Relaxed surfaces of KSn2Br5 (I4/mcm)

Miller indices refer to the conventional cell with roughly a = 8.3 Å, c = 14.2 Å. A slab's termination, or an adsorbate's site, needn't be the most stable one. Unless it was free, the lattice is the bulk crystal's, which may come from another functional.

A (101) slab (40 Br, 8 K and 16 Sn atoms), relaxed in r2SCAN+rVV10:
64
Lattice="9.2623 0 0 -1.8512 14.8207 0 0 0 29.9099" pbc="T T F"
Br 0.103 0.083 7.693
Br 0.099 6.08 7.977
Br 3.828 13.42 7.953
Sn 0.46 2.647 8.886
Sn 4.162 10.512 9.016
Br 1.463 10.151 9.134
Br 7.051 2.682 9.183
Br 3.389 4.62 9.703
K 0.839 13.428 9.684
K 6.498 5.961 9.798
Br 7.043 11.801 9.796
Sn 5.726 14.217 9.772
Sn 1.644 6.665 10.091
Br 4.556 8.466 10.888
Br 0.908 1.139 11.142
Br 0.058 4.665 11.414
Br 3.726 11.969 11.359
Br 4.66 0.808 11.561
Br -0.947 8.22 11.58
Sn 1.894 9.962 12.488
Sn 7.376 2.435 12.688
Br 5.859 4.793 12.82
Br 0.289 12.211 12.768
K 2.807 3.288 13.109
K 6.458 10.658 13.102
Br 2.208 6.71 13.549
Br 5.912 14.107 13.535
Sn -0.529 6.451 13.696
Sn 3.157 14.048 13.796
Br -0.285 3.27 14.789
Br 3.353 10.667 14.755
Br 5.591 1.83 14.945
Br -0.034 9.286 14.965
Br 5.842 7.846 15.121
Br 2.204 0.449 15.155
Sn 0.549 11.889 16.114
Sn 6.086 4.665 16.214
Br 3.349 4.407 16.361
Br 7.056 11.83 16.375
K 8.361 0.459 16.808
K 2.75 7.828 16.8
Br -0.303 6.323 17.09
Br 3.416 13.726 17.142
Sn 7.444 8.681 17.222
Sn 3.663 1.155 17.422
Br 6.504 2.897 18.33
Br 0.896 10.308 18.349
Br 5.499 6.451 18.496
Br -0.021 13.968 18.551
Br 4.649 9.978 18.767
Br 1.001 2.65 19.022
Sn 3.913 4.451 19.818
K 8.321 5.156 20.112
Sn 7.241 11.72 20.137
Br 5.925 14.136 20.114
Br 2.168 6.497 20.206
K 2.867 12.509 20.226
Br 7.768 8.435 20.727
Br 4.094 0.965 20.776
Sn 1.395 0.604 20.894
Sn 5.096 8.47 21.024
Br 5.458 5.036 21.932
Br -0.122 12.517 21.957
Br 5.454 11.033 22.217

A (101) slab (20 Br, 4 K and 8 Sn atoms), relaxed in r2SCAN+rVV10 with the first 13 atoms held:
32
Lattice="8.2852 0 0 -4.1426 8.2843 0 0 0 29.7454" pbc="T T F"
Sn 2.696 5.489 12.621
Br 1.342 3.084 12.794
K 4.143 1.035 13.161
Br -2.8 7.27 13.528
Sn -1.447 4.865 13.702
Br 1.342 6.541 14.791
Br 4.143 4.141 14.955
Br 6.943 1.742 15.119
Sn 1.447 3.418 16.208
Br 2.8 1.013 16.382
K 4.143 7.248 16.749
Br -1.342 5.199 17.115
Sn 5.59 2.793 17.289
Br 8.2 0.087 7.802
Br -1.159 5.803 7.935
Sn 1.629 7.52 9.007
Br 2.782 5.091 9.338
K 0.071 3.073 9.653
Sn -2.643 7.063 9.776
Br 2.933 1.09 9.9
Br 6.913 0.257 11.305
Br 0.018 6.144 11.525
Br 5.498 3.749 11.627
Br 2.781 4.514 18.398
Br -0.098 1.897 18.568
Br 1.123 7.882 19.023
Sn 3.064 1.195 19.369
K -0.059 5.042 20.128
Br -2.531 7.3 20.055
Br 5.641 3.09 20.992
Sn 7.432 1.08 21.136
Br 1.182 2.606 21.982

A (102) slab (40 Br, 8 K and 16 Sn atoms), relaxed in r2SCAN+rVV10 with the first 28 atoms held:
64
Lattice="8.2852 0 0 0 21.9192 0 0 0 25.5896" pbc="T T F"
Br 5.485 8.638 10.809
Br 2.8 19.598 10.809
Br 1.342 3.423 11.115
Br 6.943 14.383 11.115
Br 0 0 11.439
K 4.143 5.48 11.439
Br 0 10.96 11.439
K 4.143 16.439 11.439
Br 1.342 7.536 11.763
Br 6.943 18.496 11.763
Br 5.485 2.321 12.069
Br 2.8 13.281 12.069
Sn 2.696 9.866 12.386
Sn 5.59 20.825 12.386
Sn 6.838 8.922 13.203
Sn 1.447 19.881 13.203
Br 6.943 5.507 13.521
Br 1.342 16.466 13.521
Br 2.8 0.292 13.827
Br 5.485 11.251 13.827
K 0 2.348 14.151
Br 4.143 7.828 14.151
K 0 13.308 14.151
Br 4.143 18.788 14.151
Br 2.8 4.404 14.475
Br 5.485 15.364 14.475
Br 1.342 10.149 14.781
Br 6.943 21.109 14.781
Br 1.369 0.472 7.989
Br 6.917 11.432 7.989
Br 2.499 6.405 8.449
Br 5.786 17.365 8.449
Sn 0.993 4.244 8.47
Sn 7.293 15.203 8.47
Br 4.163 2.987 8.655
Br 4.122 13.947 8.655
K 0.03 8.583 8.976
K 8.255 19.543 8.976
Br 2.836 10.551 9.054
Br 5.45 21.511 9.054
Br 7.046 5.527 9.242
Br 1.24 16.486 9.242
Sn 6.6 2.007 9.634
Sn 1.686 12.966 9.634
Sn 2.813 0.914 10.184
Sn 5.472 11.873 10.184
Sn 1.329 6.914 15.406
Sn 6.956 17.874 15.406
Sn 5.828 5.821 15.956
Sn 2.457 16.781 15.956
Br 5.382 2.301 16.348
Br 2.903 13.261 16.348
Br 6.978 8.236 16.535
Br 1.307 19.196 16.535
K 4.173 10.204 16.614
K 4.112 21.164 16.614
Br 8.265 4.841 16.935
Br 0.02 15.8 16.935
Br 1.643 1.423 17.141
Sn 3.15 3.584 17.119
Br 6.642 12.382 17.141
Sn 5.135 14.544 17.119
Br 2.774 7.356 17.601
Br 5.511 18.315 17.601

A (112) slab (30 Br, 6 K and 12 Sn atoms), relaxed in r2SCAN+rVV10:
48
Lattice="9.2623 0 0 0 11.717 0 0 0 29.1732" pbc="T T F"
Br 4.914 5.618 7.548
Br 5.55 0.068 7.661
Br 7.746 3.085 8.394
Br 2.018 1.022 8.799
Sn 5.158 3.041 8.774
Sn 3.889 10.95 9.586
Br 6.448 8.409 9.728
Sn 4.207 7.008 9.904
K 8.287 11.616 10.023
K 8.375 5.801 10.207
Br 0.895 8.718 10.166
Br 5.272 0.98 11.232
Br 5.356 4.802 11.181
Sn 2.322 2.611 11.712
Br 8.869 2.729 11.912
Br 1.768 5.699 12.214
Br 1.923 11.604 12.368
Br 4.088 8.541 12.692
Sn 1.318 8.498 12.861
Br 7.71 10.5 13.276
Br 7.668 6.748 13.395
Br 2.773 2.814 14.395
Sn 9.261 0.617 14.587
Sn 9.261 4.831 14.587
K 4.63 5.721 14.587
K 4.63 11.479 14.587
Br 6.486 2.814 14.778
Br 1.591 6.748 15.778
Br 1.549 10.5 15.897
Sn 7.941 8.498 16.312
Br 5.171 8.541 16.481
Br 7.336 11.604 16.805
Br 7.491 5.699 16.959
Br 0.39 2.729 17.261
Sn 6.937 2.611 17.461
Br 3.987 0.98 17.942
Br 3.903 4.802 17.993
K 0.884 5.801 18.966
Br 8.365 8.718 19.007
K 0.972 11.616 19.15
Sn 5.053 7.008 19.269
Br 2.811 8.409 19.445
Sn 5.37 10.95 19.587
Br 7.241 1.022 20.375
Sn 4.101 3.041 20.4
Br 1.513 3.085 20.779
Br 3.709 0.068 21.512
Br 4.345 5.618 21.626

A (103) slab (60 Br, 12 K and 24 Sn atoms), relaxed in r2SCAN+rVV10 with the first 38 atoms held:
96
Lattice="14.9358 0 0 4.5959 15.9202 0 0 0 28.0303" pbc="T T F"
K 9.765 1.493 11.944
Br 13.232 1.889 11.922
K 12.063 9.453 11.944
Br 15.529 9.849 11.922
Br 7.043 3.676 11.966
Br 9.341 11.636 11.966
Sn 1.604 1.043 12.256
Sn 3.902 9.003 12.256
Br 13.167 6.219 12.651
Br 15.465 14.18 12.651
Br 1.148 3.98 12.98
Br 3.446 11.94 12.98
Br 4.064 1.741 13.308
Br 6.362 9.701 13.308
Sn 15.628 6.918 13.703
Sn 17.925 14.878 13.703
Br 10.189 4.285 13.993
Br 4 6.071 14.037
K 7.467 6.468 14.015
Br 12.487 12.245 13.993
Br 6.298 14.032 14.037
K 9.765 14.428 14.015
Sn 13.44 3.238 14.327
Sn 15.738 11.198 14.327
Br 7.827 0.655 14.722
Br 10.125 8.615 14.722
Br 11.488 0.995 15.051
Br 13.786 8.955 15.051
Br 15.149 1.336 15.379
Br 17.447 9.296 15.379
Sn 11.834 6.713 15.774
Sn 14.132 14.673 15.774
K 2.871 3.483 16.086
Br 6.338 3.879 16.064
Br 15.085 5.666 16.108
K 5.169 11.443 16.086
Br 8.636 11.839 16.064
Br 17.383 13.626 16.108
Br 4.995 0.028 7.59
Br 7.33 7.794 7.629
K 6.469 15.378 8.15
Br 5.033 4.158 8.521
Br 7.326 12.215 8.48
Sn 10.738 6.628 8.619
Br 8.018 2.074 8.728
Br 10.25 10.047 8.677
Sn 12.989 14.565 8.664
Br 15.455 15.382 9.135
Br 13.159 7.52 9.171
Sn 7.481 4.811 9.527
Sn 9.848 12.655 9.511
Br 11.148 4.169 9.601
Br 13.375 12.091 9.651
Sn 5.494 1.481 9.798
Br 1.963 2.275 9.768
Sn 7.658 9.249 9.774
Br 4.378 10.259 9.857
K 14.386 4.556 10.111
K 16.657 12.409 10.098
Br 4.34 14.506 10.467
Br 2.048 6.632 10.576
Br 5.771 6.923 10.962
Br 8.029 14.902 10.975
Br 9.553 7.303 11.05
Br 11.875 15.251 11.088
Sn 3.826 4.826 11.589
Sn 6.157 12.69 11.615
Sn 9.672 3.144 16.446
Sn 11.893 11.027 16.41
Br 3.837 0.33 16.944
Br 6.137 8.286 16.976
Br 9.147 5.951 17.069
Br 11.487 13.903 17.057
Br 12.141 3.713 17.456
Br 14.398 11.606 17.56
K 13.236 0.562 17.921
K 15.491 8.445 17.929
Sn 6.491 1.189 18.234
Br 12.096 8.035 18.172
Sn 8.779 8.934 18.255
Br 14.49 15.9 18.264
Br 3.142 6.452 18.412
Br 5.454 14.406 18.388
Sn 6.576 5.067 18.506
Sn 8.744 12.978 18.516
Br 0.911 2.385 18.877
Br 3.165 10.353 18.878
Br 4.681 3.036 19.316
Br 6.996 10.99 19.336
Sn 2.524 0.362 19.368
Sn 4.777 8.324 19.407
Br 8.312 3.217 19.506
Br 10.631 11.255 19.554
K 13.058 13.465 19.88
Br 8.285 7.533 20.404
Br 10.729 15.614 20.441

A (114) slab (40 Br, 8 K and 16 Sn atoms), relaxed in r2SCAN+rVV10 with the first 26 atoms held:
64
Lattice="11.717 0 0 5.8585 13.7389 0 0 0 27.7968" pbc="T T F"
Sn 8.788 9.496 11.908
Br 4.828 5.202 12.196
Br 12.748 5.202 12.196
K 5.859 1.873 12.369
K 11.717 1.873 12.369
Br 5.859 8.743 12.369
Br 11.717 8.743 12.369
Br 6.889 12.283 12.541
Br 10.686 12.283 12.541
Sn 14.646 7.99 12.83
Br 8.788 3.583 13.187
Br 14.646 10.664 13.533
Sn 6.741 6.244 13.898
Sn 10.834 6.244 13.898
Br 2.929 1.825 14.264
Br 8.788 8.906 14.609
Sn 2.929 4.499 14.967
Br 6.889 0.206 15.255
Br 10.686 0.206 15.255
Br 5.859 3.746 15.428
Br 11.717 3.746 15.428
K 5.859 10.616 15.428
K 11.717 10.616 15.428
Br 4.828 7.287 15.601
Br 12.748 7.287 15.601
Sn 8.788 2.993 15.889
Br 14.685 11.595 8.053
Sn 1.672 2.689 8.219
Br 2.763 5.086 8.497
Sn 8.334 1.203 8.879
Br 6.729 9.97 8.983
Br 10.664 10.06 9.081
Br 5.976 13.559 9.096
Br 11.676 13.702 9.117
Br 11.069 3.497 9.247
K 5.808 6.713 9.521
K 11.787 6.857 9.529
Br 7.11 3.453 9.644
Br 14.7 8.491 10.073
Sn 16.277 11.164 10.189
Sn 8.322 12.683 10.281
Sn 12.501 11.402 10.546
Br 2.801 1.829 10.602
Br 8.796 6.85 11.084
Br 8.772 0.319 11.379
Br 8.803 12.17 16.417
Br 8.779 5.638 16.712
Br 14.775 10.659 17.195
Sn 5.075 1.086 17.251
Sn 15.112 13.545 17.516
Sn 1.298 1.325 17.608
Br 2.875 3.998 17.724
Br 10.465 9.036 18.153
K 5.789 5.632 18.267
K 11.767 5.776 18.276
Br 6.507 8.992 18.549
Br 6.911 2.429 18.716
Br 11.758 12.526 18.68
Br 5.741 12.668 18.701
Br 10.847 2.519 18.814
Sn 9.242 11.286 18.918
Br 14.812 7.403 19.299
Sn 4.187 9.8 19.578
Br 2.891 0.894 19.744

A (110) slab (20 Br, 4 K and 8 Sn atoms), relaxed in r2SCAN+rVV10 with the first 12 atoms held:
32
Lattice="9.2623 0 0 -1.8512 9.0755 0 0 0 27.277" pbc="T T F"
Sn 1.853 2.269 11.592
Br 7.104 5.544 11.74
Br 4.012 8.069 11.74
Br 8.368 2.061 13.639
Br 4.599 2.477 13.639
Br 1.508 5.002 13.639
Sn 4.264 5.222 13.639
Sn 6.853 8.392 13.639
Br 0.347 8.611 13.639
Br 7.104 5.544 15.537
Br 4.012 8.069 15.537
Sn 1.853 2.269 15.685
Br 5.945 4.135 7.896
Br 2.863 6.651 7.896
Sn 3.248 3.977 7.989
Br 3.48 1.12 9.693
Br 0.402 3.634 9.693
Sn 5.56 6.809 9.862
Br 0.008 0.009 10.714
Br 3.75 4.592 10.713
K 6.564 2.307 10.755
K 0.948 6.893 10.755
K 6.404 2.231 16.522
K 0.906 6.721 16.522
Br 3.698 4.528 16.563
Br 7.367 9.022 16.564
Sn 5.557 6.804 17.415
Br 3.304 0.904 17.584
Br 0.226 3.418 17.584
Sn 0.458 0.56 19.288
Br 7.023 0.403 19.381
Br -1.009 6.962 19.381

A (001) slab (20 Br, 4 K and 8 Sn atoms), relaxed in r2SCAN+rVV10:
32
Lattice="8.2852 0 0 0 8.2852 0 0 0 29.9083" pbc="T T F"
K 0 0 8.241
Br 5.54 1.319 9.341
Br 1.319 2.746 9.341
Br 6.966 5.54 9.341
Br 2.746 6.966 9.341
Br 4.143 4.143 11.304
Sn 2.708 1.464 11.359
Sn 6.821 2.708 11.359
Sn 1.464 5.577 11.359
Sn 5.577 6.821 11.359
Br 0 0 11.505
Br 5.465 1.361 13.353
Br 1.361 2.82 13.353
Br 6.924 5.465 13.353
Br 2.82 6.924 13.353
K 4.143 4.143 14.934
K 0 0 14.974
Br 2.782 1.322 16.555
Br 6.963 2.782 16.555
Br 1.322 5.503 16.555
Br 5.503 6.963 16.555
Br 4.143 4.143 18.403
Sn 5.607 1.434 18.55
Sn 1.434 2.679 18.55
Sn 6.851 5.607 18.55
Sn 2.679 6.851 18.55
Br 0 0 18.605
Br 2.823 1.397 20.568
Br 6.888 2.823 20.568
Br 1.397 5.462 20.568
Br 5.462 6.888 20.568
K 4.143 4.143 21.667

A (213) slab (40 Br, 8 K and 16 Sn atoms), relaxed in r2SCAN+rVV10 with the first 31 atoms held:
64
Lattice="9.2623 0 0 3.7056 18.1519 0 0 0 28.772" pbc="T T F"
Br 8.956 5.788 12.205
K 2.778 10.778 12.189
Sn 7.41 11.633 12.41
Br 7.755 1.586 12.638
Br 10.156 13.666 12.72
Br 5.864 17.764 12.689
Sn 4.998 1.531 12.851
Br 5.557 4.538 12.921
Sn 6.115 7.545 12.992
Br 4.663 13.562 13.123
Br 3.359 7.49 13.204
Br 8.956 9.464 13.154
Sn 7.41 15.595 13.433
Br 2.158 3.288 13.638
K 12.041 16.45 13.654
Br 5.557 10.211 14.386
K 8.335 3.971 15.118
Br 8.956 17.133 15.134
Sn 3.704 4.826 15.339
Br 6.451 6.859 15.649
Br 11.42 10.957 15.618
Br 7.755 12.931 15.568
Sn 4.998 12.876 15.78
Sn 2.41 0.738 15.921
Br 5.557 15.883 15.851
Br 8.916 0.683 16.134
Br 5.25 2.657 16.083
Br 10.22 6.755 16.052
Sn 3.704 8.789 16.362
K 8.335 9.643 16.583
Br 11.42 14.633 16.567
Br 0.333 0.643 7.622
Br 9.61 16.74 7.84
Br 9.354 5.661 8.57
Sn 7.611 0.17 9.307
K 6.508 17.474 9.319
Br 5.844 6.444 9.797
Br 2.302 8.412 9.875
Br 9.218 11.282 10.031
Sn 9.749 14.502 10.063
Sn 7.583 4.45 10.19
Sn 8.979 8.397 10.247
Br 4.379 2.19 10.265
Br 7.026 14.329 10.315
Br 3.352 16.131 10.286
K 2.837 5.18 10.733
Br 5.789 10.094 10.837
Br 9.221 16.95 11.545
Br 1.729 3.364 17.335
K 8.295 15.397 17.81
Br 5.338 10.273 18.006
Sn 12.563 16.572 18.334
Br 4.053 6.066 18.52
Sn 11.657 12.423 18.475
Br 2.848 0.072 18.605
Sn 1.393 6.333 18.723
Br 11.033 9.065 18.802
Br 7.689 4.06 18.941
Br 9.104 12.422 19.039
Br 10.27 17.705 19.046
K 4.629 2.802 19.292
Sn 9.493 2.135 19.356
Br 12.217 14.512 20.276
Br 1.769 3.464 21.045

A (100) slab (30 Br, 6 K and 12 Sn atoms), relaxed in r2SCAN+rVV10 with the first 16 atoms held:
48
Lattice="8.2852 0 0 0 14.3483 0 0 0 26.6454" pbc="T T F"
Br 4.143 0 11.923
K 4.143 3.587 11.923
Br 4.143 7.174 11.923
K 4.143 10.761 11.923
Br 1.342 1.996 13.265
Br 6.943 5.178 13.265
Br 6.943 9.17 13.265
Br 1.342 12.352 13.265
Sn 6.838 0 13.37
Sn 1.447 7.174 13.37
Sn 2.696 0 14.618
Sn 5.59 7.174 14.618
Br 5.485 1.996 14.723
Br 2.8 5.178 14.723
Br 2.8 9.17 14.723
Br 5.485 12.352 14.723
Br 8.114 0 7.716
Br 0.171 7.174 7.716
K 0 3.587 8.169
K 0 10.761 8.169
Br 2.849 2.024 8.984
Br 5.436 5.15 8.984
Br 5.436 9.199 8.984
Br 2.849 12.324 8.984
Sn 5.621 0 9.327
Sn 2.664 7.174 9.327
Sn 1.448 0 10.18
Sn 6.837 7.174 10.18
Br 6.922 2.004 10.65
Br 1.363 5.17 10.65
Br 1.363 9.178 10.65
Br 6.922 12.344 10.65
Br 0.008 0 16.06
K 0 3.587 16.134
Br 8.277 7.174 16.06
K 0 10.761 16.134
Sn 5.648 0 17.468
Br 2.779 1.918 17.469
Br 5.506 5.256 17.469
Sn 2.637 7.174 17.468
Br 5.506 9.093 17.469
Br 2.779 12.43 17.469
Sn 1.242 0 18.677
Sn 7.043 7.174 18.677
Br 6.974 1.926 18.846
Br 1.311 5.248 18.846
Br 1.311 9.1 18.846
Br 6.974 12.422 18.846

A (211) slab (30 Br, 6 K and 12 Sn atoms), relaxed in r2SCAN+rVV10 with the first 18 atoms held:
48
Lattice="9.2623 0 0 -1.8543 14.8203 0 0 0 26.2368" pbc="T T F"
Sn 3.704 5.903 11.282
Br 1.851 8.336 11.368
Sn -0.002 10.769 11.453
Sn 6.115 2.382 11.994
Br 3.359 2.584 12.081
K 4.63 10.42 12.264
Br 4.009 13.836 12.612
Br 7.715 8.853 12.712
Br 6.451 4.903 13.079
Br 0.957 5.285 13.244
Br 7.408 12.504 13.161
Br 8.956 1.335 13.61
Br 1.544 11.172 13.71
K 0.924 14.588 14.058
Br 4.049 7.605 14.242
Sn 1.293 7.806 14.329
Sn 5.555 14.239 14.869
Br 5.557 1.852 14.955
Br 0.07 0.219 7.699
Sn 7.486 2.27 7.993
Br -0.3 8.931 8.514
Sn 2.366 8.848 8.567
K 2.729 2.058 8.991
Br 5.811 0.507 9.061
Br 2.079 5.481 9.098
Br 2.667 11.313 9.499
Br 5.527 4.145 9.623
Br 6.638 11.653 9.667
Br 5.197 7.842 10.074
Br 8.887 2.87 10.211
K 8.243 6.307 10.495
Sn 6.937 14.169 10.452
Br 0.385 14.028 10.685
Sn 3.789 4.221 14.96
Sn -1.247 10.921 15.468
K 8.394 3.792 15.717
Br 5.302 10.926 15.723
Br 2.221 2.473 16.326
Br -0.984 13.282 16.643
Br 2.917 13.726 16.929
Br 1.436 6.188 16.95
Br 5.393 4.892 17.118
K 4.639 8.094 17.275
Br 1.941 9.915 17.472
Br 7.767 1.278 17.822
Sn 5.109 1.377 17.765
Br 7.687 8.57 17.953
Sn 0.812 8.032 18.876

A (301) slab (40 Br, 8 K and 16 Sn atoms), relaxed in r2SCAN+rVV10 with the first 28 atoms held:
64
Lattice="8.2852 0 0 -4.1426 21.9176 0 0 0 28.1788" pbc="T T F"
Br 0 21.135 11.848
Sn 5.59 13.816 11.913
Br 2.8 15.796 12.187
Br 1.342 8.476 12.263
K 4.143 2.739 12.526
Br -2.8 18.921 12.789
Br -1.342 11.6 12.864
Sn 1.447 13.58 13.139
Br 4.143 6.262 13.204
Sn 2.696 20.861 13.269
Br 1.342 0.923 13.543
Br -1.342 15.52 13.619
K 4.143 9.784 13.882
Br 6.943 4.048 14.145
Br 1.342 18.645 14.22
Sn -1.447 20.625 14.495
Sn 1.447 5.988 14.625
Br 4.143 13.307 14.56
Br -1.342 7.968 14.899
Br 5.485 0.648 14.975
K 4.143 16.829 15.238
Br 1.342 11.093 15.501
Br 2.8 3.773 15.576
Sn 5.59 5.752 15.851
Br 4.143 20.352 15.916
Sn -1.447 13.033 15.981
Br 2.8 7.693 16.331
Br 1.342 15.013 16.255
Br 8.143 0.141 7.743
Br -1.223 19.627 8.64
K 0.015 3.324 8.851
Br 0.18 7.019 9.033
Sn 1.544 21.574 9.229
Br 2.888 1.754 9.369
Br 5.432 4.826 9.903
Sn -2.683 21.4 10.032
K 0.007 10.58 10.124
Br 2.786 19.378 10.184
Br -0.288 14.055 10.444
Sn 2.632 6.732 10.605
Br 5.437 8.811 10.655
Br 6.89 1.393 11.034
K 0.039 17.703 11.248
Sn 6.835 6.591 11.405
Br 2.784 11.859 11.454
Br 1.355 4.539 11.603
K -0.033 1.886 16.625
Br 5.608 10.866 17.036
Sn 2.889 12.947 17.044
Br -1.388 18.15 16.972
Br -0.099 5.34 17.241
Sn 1.479 20.098 17.256
Br 2.781 0.022 17.677
K -0.027 8.823 17.748
Br 5.397 14.637 17.664
Br 2.81 17.927 18.262
Br 5.282 3.243 18.429
Sn 3.098 4.823 18.403
Sn -2.929 19.837 18.471
Br 2.791 21.736 18.988
Br 5.66 7.218 19.116
Br 1.512 3.045 19.593
Sn -0.85 5.319 19.959
Br 1.152 7.08 20.295

A (310) slab (40 Br, 8 K and 16 Sn atoms), relaxed in r2SCAN+rVV10 with the first 18 atoms held:
64
Lattice="14.3483 0 0 -7.1742 13.1 0 0 0 26.8297" pbc="T T F"
Sn 0 3.015 11.315
Sn 7.174 2.225 12.895
Br 1.996 2.159 13.027
Br 12.352 2.159 13.027
Br -5.178 10.868 12.954
Br 5.178 10.868 12.954
Sn 0 11 13.02
Br 0 5.24 13.415
K 3.587 5.24 13.415
Br 7.174 5.24 13.415
K 10.761 5.24 13.415
Br -1.996 8.321 13.803
Br 1.996 8.321 13.803
Sn 7.174 12.58 13.81
Sn 7.174 8.255 13.935
Br -1.996 12.712 13.876
Br 1.996 12.712 13.876
Sn 0 7.465 15.515
Sn 0 0.511 7.969
Br 7.174 7.578 8.107
Br 0 8.064 8.091
Br -5.142 10.835 8.383
Br 5.142 10.835 8.383
K -3.552 7.893 8.533
K 3.552 7.893 8.533
Br 2.009 2.142 8.618
Br 12.339 2.142 8.618
Sn 0 10.823 8.847
Sn 7.174 9.852 9.932
Br -1.989 5.589 10.304
Br 1.989 5.589 10.304
Sn 7.174 5.716 10.392
Br -2.024 10.086 10.442
Br 2.024 10.086 10.442
Br 7.174 13.015 10.703
Br 0 13.099 10.745
K 3.57 0.089 10.913
K 10.778 0.089 10.913
Sn 0 7.28 11.045
Br 5.181 3.143 11.207
Br 9.168 3.143 11.207
Br 5.204 7.417 11.288
Br 9.145 7.417 11.288
Br 5.234 3.057 15.626
Br 9.114 3.057 15.626
Sn 0 3.391 15.607
Br 5.193 7.386 15.603
Br 9.155 7.386 15.603
K -3.535 10.467 15.955
K 3.535 10.467 15.955
Br 0 10.564 15.995
Br 7.174 10.523 16.189
Sn 7.174 4.829 16.253
Br 1.951 0.553 16.485
Br 12.397 0.553 16.485
Br -1.95 4.992 16.476
Br 1.95 4.992 16.476
Sn 7.174 0.31 16.559
Sn 7.174 12.639 17.919
Br -1.979 8.432 18.128
Br 1.979 8.432 18.128
Br -1.953 12.636 18.259
Br 1.953 12.636 18.259
Sn 0 10.08 18.9

A (111) slab (40 Br, 8 K and 16 Sn atoms), relaxed in r2SCAN+rVV10 with the first 26 atoms held:
64
Lattice="11.717 0 0 -5.8585 15.4983 0 0 0 26.222" pbc="T T F"
Br -2.929 10.315 11.198
Sn 8.788 0.334 11.383
Br 1.031 5.901 11.446
Br 4.828 5.901 11.446
Br 2.929 2.238 12.001
Br 0 0 12.201
Br 5.859 0 12.201
Sn -0.883 7.749 12.201
Sn 6.741 7.749 12.201
Br 2.929 13.261 12.401
Br 1.031 9.597 12.955
Br 4.828 9.597 12.955
Sn -2.929 15.165 13.018
Br 8.788 5.184 13.204
K 0 3.321 13.557
K 5.859 3.321 13.557
Br 8.788 1.458 13.91
Sn 2.929 6.976 14.095
Br -1.031 12.543 14.158
Br 6.889 12.543 14.158
Br -2.929 8.879 14.713
Br 0 6.642 14.913
Br 5.859 6.642 14.913
Sn 0.883 14.391 14.913
Sn 4.976 14.391 14.913
Br 2.929 4.404 15.113
Br 2.93 7.401 7.625
Br 2.933 3.172 8.041
K 0.509 5.313 8.375
K 5.354 5.315 8.375
Br 0.951 14.734 8.716
Br 4.914 14.734 8.712
Sn -2.927 9.083 8.814
Br 2.928 11.175 9.093
Br -0.093 8.848 9.443
Br 5.952 8.847 9.443
Br 8.79 6.507 9.543
Sn 0.917 0.992 9.571
Sn 4.945 0.992 9.57
Sn 2.932 8.693 9.999
Br -0.946 2.892 10.065
Br 6.805 2.892 10.07
Br -2.931 13.911 10.487
K 0.157 12.18 10.777
K 5.701 12.18 10.776
Br 1.053 0.718 15.529
Br 4.802 0.719 15.525
Sn 8.788 6.222 15.838
Br 2.926 11.788 15.853
K -0.045 9.97 16.202
K 5.903 9.97 16.202
Sn -2.932 13.289 16.423
Br 2.93 8.111 16.647
Br -1.08 3.784 16.841
Br 6.938 3.784 16.844
Br 8.787 0.071 17.248
Sn 0.754 5.604 17.463
Sn 5.104 5.604 17.463
Br -2.929 10.972 17.641
Br 0.042 13.256 17.579
Br 5.815 13.254 17.577
Sn 2.926 13.123 18.202
Br -0.991 7.416 18.318
Br 6.847 7.417 18.319
